Relaxed crystal structures

Zn7Hf8SbF48 (P-1), relaxed in PBE0:
{"group": "P-1", "cell": {"a": 11.112, "b": 11.25, "c": 11.252, "alpha": 62.24, "beta": 61.92, "gamma": 61.64}, "sites": [["Zn", "1a", 0, 0, 0], ["Zn", "1b", 0, 0, 0.5], ["Zn", "1c", 0, 0.5, 0], ["Zn", "1d", 0.5, 0, 0], ["Zn", "1e", 0.5, 0.5, 0], ["Zn", "1f", 0.5, 0, 0.5], ["Zn", "1g", 0, 0.5, 0.5], ["Hf", "2i", 0.2407, 0.7557, 0.7592], ["Hf", "2i", 0.2447, 0.2424, 0.7635], ["Hf", "2i", 0.2459, 0.7584, 0.2433], ["Hf", "2i", 0.2502, 0.2504, 0.2505], ["Sb", "1h", 0.5, 0.5, 0.5], ["F", "2i", 0.0825, 0.8769, 0.8773], ["F", "2i", 0.0893, 0.352, 0.8991], ["F", "2i", 0.0994, 0.8975, 0.3508], ["F", "2i", 0.1199, 0.6346, 0.3597], ["F", "2i", 0.1213, 0.1198, 0.8437], ["F", "2i", 0.1233, 0.3737, 0.377], ["F", "2i", 0.1256, 0.1261, 0.3711], ["F", "2i", 0.1289, 0.3731, 0.1236], ["F", "2i", 0.1374, 0.6138, 0.8555], ["F", "2i", 0.1442, 0.3848, 0.6171], ["F", "2i", 0.1443, 0.8573, 0.6095], ["F", "2i", 0.1579, 0.868, 0.0895], ["F", "2i", 0.3354, 0.6699, 0.397], ["F", "2i", 0.3482, 0.0885, 0.9032], ["F", "2i", 0.3479, 0.6475, 0.9009], ["F", "2i", 0.3564, 0.8891, 0.6463], ["F", "2i", 0.3604, 0.3453, 0.7367], ["F", "2i", 0.3732, 0.1272, 0.3776], ["F", "2i", 0.3746, 0.1283, 0.1249], ["F", "2i", 0.3757, 0.3743, 0.1321], ["F", "2i", 0.3842, 0.8666, 0.1404], ["F", "2i", 0.3902, 0.1429, 0.6162], ["F", "2i", 0.3916, 0.6108, 0.1463], ["F", "2i", 0.3976, 0.6211, 0.6511]]}

SrZn7Hf8F48 (R-3), no spin, relaxed in PBE0:
{"group": "R-3", "cell": {"a": 11.311, "c": 28.15}, "sites": [["Sr", "3a", 0, 0, 0], ["Zn", "3b", 0, 0, 0.5], ["Zn", "9d", 0.5, 0, 0.5], ["Zn", "9e", 0.5, 0, 0], ["Hf", "6c", 0, 0, 0.25], ["Hf", "18f", 0.01, 0.5038, 0.2474], ["F", "18f", 0.0059, 0.7714, 0.8802], ["F", "18f", 0.0132, 0.7844, 0.3819], ["F", "18f", 0.0148, 0.7395, 0.6293], ["F", "18f", 0.0183, 0.7337, 0.1335], ["F", "18f", 0.0393, 0.855, 0.0482], ["F", "18f", 0.0404, 0.8799, 0.5414], ["F", "18f", 0.0801, 0.1668, 0.2911], ["F", "18f", 0.0812, 0.1666, 0.7911]]}

Zn7Hf8SbF48 (P-1), relaxed in r2SCAN:
{"group": "P-1", "cell": {"a": 10.884, "b": 11.03, "c": 11.134, "alpha": 62.2, "beta": 61.66, "gamma": 61.49}, "sites": [["Zn", "1a", 0, 0, 0], ["Zn", "1b", 0, 0, 0.5], ["Zn", "1c", 0, 0.5, 0], ["Zn", "1d", 0.5, 0, 0], ["Zn", "1e", 0.5, 0.5, 0], ["Zn", "1f", 0.5, 0, 0.5], ["Zn", "1g", 0, 0.5, 0.5], ["Hf", "2i", 0.2389, 0.7606, 0.7563], ["Hf", "2i", 0.2439, 0.7639, 0.2443], ["Hf", "2i", 0.2471, 0.2406, 0.759], ["Hf", "2i", 0.2504, 0.25, 0.2496], ["Sb", "1h", 0.5, 0.5, 0.5], ["F", "2i", 0.0672, 0.879, 0.8773], ["F", "2i", 0.0706, 0.8937, 0.3594], ["F", "2i", 0.096, 0.376, 0.1529], ["F", "2i", 0.1006, 0.3671, 0.6528], ["F", "2i", 0.1091, 0.3312, 0.9166], ["F", "2i", 0.1204, 0.8315, 0.121], ["F", "2i", 0.127, 0.3518, 0.3985], ["F", "2i", 0.1295, 0.8353, 0.6203], ["F", "2i", 0.1549, 0.0968, 0.3686], ["F", "2i", 0.1581, 0.6026, 0.3858], ["F", "2i", 0.1617, 0.5925, 0.8685], ["F", "2i", 0.17, 0.0754, 0.8646], ["F", "2i", 0.3291, 0.4029, 0.6773], ["F", "2i", 0.3287, 0.9199, 0.6371], ["F", "2i", 0.3307, 0.9201, 0.0907], ["F", "2i", 0.3504, 0.4011, 0.129], ["F", "2i", 0.3552, 0.7521, 0.3472], ["F", "2i", 0.361, 0.6652, 0.8861], ["F", "2i", 0.3713, 0.1549, 0.0966], ["F", "2i", 0.3845, 0.1635, 0.592], ["F", "2i", 0.4041, 0.1278, 0.3475], ["F", "2i", 0.4062, 0.6194, 0.1403], ["F", "2i", 0.4097, 0.1258, 0.844], ["F", "2i", 0.4101, 0.6524, 0.6216]]}

Zn7PdHf8F48 (R-3), relaxed in PBE0:
{"group": "R-3", "cell": {"a": 11.362, "c": 28}, "sites": [["Zn", "3a", 0, 0, 0], ["Zn", "9d", 0.5, 0, 0.5], ["Zn", "9e", 0.5, 0, 0], ["Pd", "3b", 0, 0, 0.5], ["Hf", "6c", 0, 0, 0.25], ["Hf", "18f", 0.0041, 0.5024, 0.749], ["F", "18f", 0.0048, 0.2393, 0.3788], ["F", "18f", 0.0077, 0.237, 0.8796], ["F", "18f", 0.0096, 0.2676, 0.1282], ["F", "18f", 0.0112, 0.2716, 0.6297], ["F", "18f", 0.0551, 0.1743, 0.5443], ["F", "18f", 0.0565, 0.165, 0.0417], ["F", "18f", 0.081, 0.915, 0.2913], ["F", "18f", 0.0806, 0.9145, 0.7913]]}

AgZn7Hf8F48 (P-1), relaxed in PBE0:
{"group": "P-1", "cell": {"a": 11.321, "b": 11.338, "c": 11.383, "alpha": 60.18, "beta": 90, "gamma": 60.32}, "sites": [["Ag", "1a", 0, 0, 0], ["Zn", "1b", 0, 0, 0.5], ["Zn", "1c", 0, 0.5, 0], ["Zn", "1d", 0.5, 0, 0], ["Zn", "1e", 0.5, 0.5, 0], ["Zn", "1f", 0.5, 0, 0.5], ["Zn", "1g", 0, 0.5, 0.5], ["Zn", "1h", 0.5, 0.5, 0.5], ["Hf", "2i", 0.25, 0.5, 0.75], ["Hf", "2i", 0.2523, 0.999, 0.2526], ["Hf", "2i", 0.2524, 0.9992, 0.7485], ["Hf", "2i", 0.2593, 0.4862, 0.257], ["F", "2i", 0.0954, 0.0324, 0.1301], ["F", "2i", 0.1123, 0.0016, 0.6384], ["F", "2i", 0.1164, 0.521, 0.1171], ["F", "2i", 0.1191, 0.5198, 0.3651], ["F", "2i", 0.1239, 0.5004, 0.6266], ["F", "2i", 0.1249, 0.5028, 0.8741], ["F", "2i", 0.1261, 0.0366, 0.8681], ["F", "2i", 0.1275, 0.748, 0.6259], ["F", "2i", 0.1406, 0.0004, 0.389], ["F", "2i", 0.1407, 0.2465, 0.6129], ["F", "2i", 0.1418, 0.2466, 0.1378], ["F", "2i", 0.1866, 0.72, 0.1422], ["F", "2i", 0.3488, 0.2411, 0.3783], ["F", "2i", 0.3547, 0.7535, 0.3588], ["F", "2i", 0.3553, 0.754, 0.8893], ["F", "2i", 0.3612, 0.9979, 0.114], ["F", "2i", 0.3716, 0.2519, 0.8741], ["F", "2i", 0.3751, 0.4975, 0.6262], ["F", "2i", 0.3765, 0.4994, 0.8732], ["F", "2i", 0.377, 0.9693, 0.6285], ["F", "2i", 0.3903, 0.9967, 0.8616], ["F", "2i", 0.3962, 0.4531, 0.1454], ["F", "2i", 0.3996, 0.4512, 0.3998], ["F", "2i", 0.4022, 0.9719, 0.3744]]}

AgZn7Hf8F48 (P-1), relaxed in r2SCAN:
{"group": "P-1", "cell": {"a": 10.681, "b": 10.684, "c": 11.224, "alpha": 61.98, "beta": 61.61, "gamma": 60.38}, "sites": [["Ag", "1a", 0, 0, 0], ["Zn", "1b", 0, 0, 0.5], ["Zn", "1c", 0, 0.5, 0], ["Zn", "1d", 0.5, 0, 0], ["Zn", "1e", 0.5, 0.5, 0], ["Zn", "1f", 0.5, 0, 0.5], ["Zn", "1g", 0, 0.5, 0.5], ["Zn", "1h", 0.5, 0.5, 0.5], ["Hf", "2i", 0.25, 0.2503, 0.25], ["Hf", "2i", 0.2514, 0.2532, 0.7472], ["Hf", "2i", 0.253, 0.7474, 0.7483], ["Hf", "2i", 0.2561, 0.7406, 0.2549], ["F", "2i", 0.0669, 0.8734, 0.8679], ["F", "2i", 0.0757, 0.3688, 0.8786], ["F", "2i", 0.0775, 0.3766, 0.373], ["F", "2i", 0.0808, 0.8737, 0.3723], ["F", "2i", 0.1215, 0.3233, 0.6298], ["F", "2i", 0.1244, 0.3282, 0.126], ["F", "2i", 0.1309, 0.8243, 0.6212], ["F", "2i", 0.137, 0.7826, 0.143], ["F", "2i", 0.1719, 0.0788, 0.3737], ["F", "2i", 0.1766, 0.5741, 0.8701], ["F", "2i", 0.183, 0.5658, 0.3903], ["F", "2i", 0.1901, 0.0684, 0.8664], ["F", "2i", 0.3197, 0.4304, 0.6284], ["F", "2i", 0.325, 0.9237, 0.6301], ["F", "2i", 0.3269, 0.9175, 0.1238], ["F", "2i", 0.328, 0.4221, 0.1284], ["F", "2i", 0.3675, 0.6787, 0.8794], ["F", "2i", 0.3756, 0.1722, 0.3741], ["F", "2i", 0.3761, 0.1749, 0.8724], ["F", "2i", 0.3812, 0.6764, 0.3768], ["F", "2i", 0.4219, 0.1241, 0.1264], ["F", "2i", 0.4259, 0.1324, 0.6194], ["F", "2i", 0.4305, 0.6244, 0.6259], ["F", "2i", 0.4358, 0.6138, 0.1332]]}

HgZn7Hf8F48 (R-3), relaxed in PBE0:
{"group": "R-3", "cell": {"a": 11.323, "c": 28.069}, "sites": [["Hg", "3a", 0, 0, 0], ["Zn", "3b", 0, 0, 0.5], ["Zn", "9d", 0.5, 0, 0.5], ["Zn", "9e", 0.5, 0, 0], ["Hf", "6c", 0, 0, 0.25], ["Hf", "18f", 0.0071, 0.5027, 0.2482], ["F", "18f", 0.0058, 0.7702, 0.8799], ["F", "18f", 0.0111, 0.7795, 0.381], ["F", "18f", 0.0131, 0.7398, 0.6291], ["F", "18f", 0.0155, 0.7355, 0.132], ["F", "18f", 0.0426, 0.8632, 0.0465], ["F", "18f", 0.0469, 0.8841, 0.5416], ["F", "18f", 0.0799, 0.1666, 0.2912], ["F", "18f", 0.0807, 0.1664, 0.7912]]}

Zn7MnHf8F48 (R-3), relaxed in PBE0:
{"group": "R-3", "cell": {"a": 11.393, "c": 27.988}, "sites": [["Zn", "3a", 0, 0, 0], ["Zn", "9d", 0.5, 0, 0.5], ["Zn", "9e", 0.5, 0, 0], ["Mn", "3b", 0, 0, 0.5], ["Hf", "6c", 0, 0, 0.25], ["Hf", "18f", 0.0027, 0.5014, 0.7493], ["F", "18f", 0.0032, 0.2426, 0.3777], ["F", "18f", 0.0047, 0.241, 0.8783], ["F", "18f", 0.0065, 0.2621, 0.1271], ["F", "18f", 0.0078, 0.2648, 0.6279], ["F", "18f", 0.0646, 0.166, 0.0417], ["F", "18f", 0.0662, 0.172, 0.5433], ["F", "18f", 0.081, 0.9154, 0.7913], ["F", "18f", 0.0812, 0.9156, 0.2913]]}

Zn7Hf8VF48 (R-3), relaxed in PBE0:
{"group": "R-3", "cell": {"a": 11.415, "c": 27.97}, "sites": [["Zn", "3a", 0, 0, 0], ["Zn", "9d", 0.5, 0, 0.5], ["Zn", "9e", 0.5, 0, 0], ["Hf", "6c", 0, 0, 0.25], ["Hf", "18f", 0.0015, 0.5007, 0.7496], ["V", "3b", 0, 0, 0.5], ["F", "18f", 0.0003, 0.2472, 0.3761], ["F", "18f", 0.001, 0.2463, 0.8765], ["F", "18f", 0.0028, 0.2544, 0.1255], ["F", "18f", 0.0036, 0.2559, 0.6259], ["F", "18f", 0.0767, 0.1669, 0.0418], ["F", "18f", 0.0786, 0.1703, 0.5426], ["F", "18f", 0.0821, 0.9167, 0.2913], ["F", "18f", 0.082, 0.9166, 0.7913]]}

Zn7NiHf8F48 (R-3), relaxed in PBE0:
{"group": "R-3", "cell": {"a": 11.385, "c": 27.909}, "sites": [["Zn", "3a", 0, 0, 0], ["Zn", "9d", 0.5, 0, 0.5], ["Zn", "9e", 0.5, 0, 0], ["Ni", "3b", 0, 0, 0.5], ["Hf", "6c", 0, 0, 0.25], ["Hf", "18f", 0.0009, 0.5005, 0.2498], ["F", "18f", 0.0013, 0.2549, 0.3765], ["F", "18f", 0.0008, 0.2553, 0.8762], ["F", "18f", 0.003, 0.2465, 0.6256], ["F", "18f", 0.0035, 0.2475, 0.1259], ["F", "18f", 0.075, 0.1654, 0.2914], ["F", "18f", 0.075, 0.1654, 0.7914], ["F", "18f", 0.0819, 0.9154, 0.5416], ["F", "18f", 0.0828, 0.9143, 0.0421]]}

MgZn7Hf8F48 (R-3), relaxed in PBE0:
{"group": "R-3", "cell": {"a": 11.378, "c": 27.889}, "sites": [["Mg", "3a", 0, 0, 0], ["Zn", "3b", 0, 0, 0.5], ["Zn", "9d", 0.5, 0, 0.5], ["Zn", "9e", 0.5, 0, 0], ["Hf", "6c", 0, 0, 0.25], ["Hf", "18f", 0.0014, 0.5007, 0.7496], ["F", "18f", 0.0016, 0.2565, 0.3767], ["F", "18f", 0.0025, 0.2558, 0.8771], ["F", "18f", 0.0038, 0.2461, 0.126], ["F", "18f", 0.0045, 0.2477, 0.6264], ["F", "18f", 0.073, 0.1654, 0.2914], ["F", "18f", 0.0729, 0.1654, 0.7914], ["F", "18f", 0.0824, 0.9167, 0.0414], ["F", "18f", 0.0839, 0.9151, 0.5422]]}
